Zr3Ti3Ge2Sb (P-62m)

This crystal was built from Zr3Ti3Ge2P (P-62m; itself a constructed crystal) by replacing P by Sb.

The geometry is from r2SCAN (500 eV cutoff) under symmetry constraints. Values from the hybrid HSE06, PBEsol and the machine-learned potential MACE-MPA-0 follow a separate relaxation.

Computing times, on virtual CPUs of a shared Intel Xeon server
Method | k-points | One run
r2SCAN | 6×6×9 | 3.4 min on 1 CPU
PBEsol | 6×6×9 | 2.5 min on 1 CPU
r2SCAN+SOC | 6×6×9 | 3.1 min on 4 CPUs
HSE06 | 6×6×9 | 3.6 min on 8 CPUs
HISS | 6×6×9 | 3.7 min on 8 CPUs
MACE-MPA-0 | n/a | under 1 s on 1 CPU
One run is the wall time to compute the 9-atom cell from scratch, at fixed geometry with those k-points, plus any analysis of its bands, orbitals and charges, which differs between methods.

HSE06 tends to make a metal's bands too wide and its moments too large, so a GGA is often nearer to measurement. The density of states is a broadened average over interpolated bands, and can be 20% or more from the value at the Fermi level itself.

{"space_group": "P-62m (No. 189)", "abc_angstrom": [7.167, 7.167, 3.834], "angles": [90, 90, 120], "sites": [["Sb", "1a", 0, 0, 0], ["Ti", "3g", 0, 0.2626, 0.5], ["Ge", "2d", 0.3333, 0.6667, 0.5], ["Zr", "3f", 0, 0.587, 0]]}

At 0 K, r2SCAN finds no imaginary vibration at the zone centre.

Property | r2SCAN | HSE06 | PBEsol | MACE-MPA-0
Formation energy (eV/atom) | −0.761 | −0.782 | −0.751 | −0.677
Volume per atom (Å³) | 18.95 | 18.74 | 18.44 | 18.81
Bulk modulus (GPa) | n/a | n/a | 136 | 138
Density of states at E_F (states/eV per atom) | 0.42 | 0.33 | 0.44 | n/a
Shear modulus (GPa) | n/a | n/a | 72 | 71
Debye temperature from elasticity (K) | n/a | n/a | 408 | 407
Highest phonon at Γ (cm⁻¹) | 297 | n/a | 301 | 272

It has no band gap in r2SCAN, and the states at the Fermi level are mainly Ti d and Zr d. It has none in HSE06 or HISS either.